Relaxed crystal structures

Rb2TeS (Pnma), relaxed in r2SCAN+rVV10:
{"group": "Pnma", "cell": {"a": 9.154, "b": 9.547, "c": 6.529}, "sites": [["Rb", "8d", 0.1201, 0.0524, 0.2314], ["Te", "4c", 0.1336, 0.25, 0.7222], ["S", "4c", 0.3595, 0.25, 0.49]]}

Rb2Pb2Te3 (Pnma), relaxed in r2SCAN+rVV10:
{"group": "Pnma", "cell": {"a": 15.797, "b": 4.797, "c": 14.745}, "sites": [["Rb", "4c", 0.0439, 0.25, 0.1185], ["Rb", "4c", 0.0575, 0.25, 0.6297], ["Pb", "4c", 0.2678, 0.25, 0.2652], ["Pb", "4c", 0.2823, 0.25, 0.987], ["Te", "4c", 0.1097, 0.25, 0.3763], ["Te", "4c", 0.1281, 0.25, 0.873], ["Te", "4c", 0.2862, 0.25, 0.6208]]}

Ho4Te3S4 (C2/m), relaxed in r2SCAN+rVV10:
{"group": "C2/m", "cell": {"a": 6.662, "b": 13.713, "c": 6.65, "beta": 103.32}, "sites": [["Ho", "8j", 0.2392, 0.3392, 0.7439], ["Te", "2a", 0, 0, 0], ["Te", "4i", 0.3668, 0, 0.6353], ["S", "4g", 0, 0.2827, 0], ["S", "4h", 0, 0.2111, 0.5]]}

Ag3TeS (P-3), relaxed in r2SCAN+rVV10:
{"group": "P-3", "cell": {"a": 6.916, "c": 5.029}, "sites": [["Ag", "6g", 0.105, 0.4065, 0.1718], ["Te", "2d", "1/3", "2/3", 0.6872], ["S", "2c", 0, 0, 0.2959]]}

Ag3TeS (P21/c), relaxed in r2SCAN+rVV10:
{"group": "P2_1/n", "cell": {"a": 6.973, "b": 7.121, "c": 8.556, "beta": 93.4}, "sites": [["Ag", "4e", 0.1267, 0.3405, 0.2542], ["Ag", "4e", 0.7374, 0.2658, 0.0734], ["Ag", "4e", 0.8007, 0.1973, 0.4466], ["Te", "4e", -0.0091, -0.0371, 0.2165], ["S", "2c", 0, 0.5, 0], ["S", "2b", 0.5, 0, 0]]}

Ag3TeS (P-1), relaxed in r2SCAN:
{"group": "P-1", "cell": {"a": 5.911, "b": 6.83, "c": 7.211, "alpha": 61.14, "beta": 68.92, "gamma": 67.28}, "sites": [["Ag", "2i", 0.072, 0.2389, 0.1248], ["Ag", "2i", 0.1205, 0.181, 0.6022], ["Ag", "2i", 0.3847, 0.8639, 0.9665], ["Te", "2i", 0.36, 0.8581, 0.4177], ["S", "2i", 0.1332, 0.5813, 0.184]]}
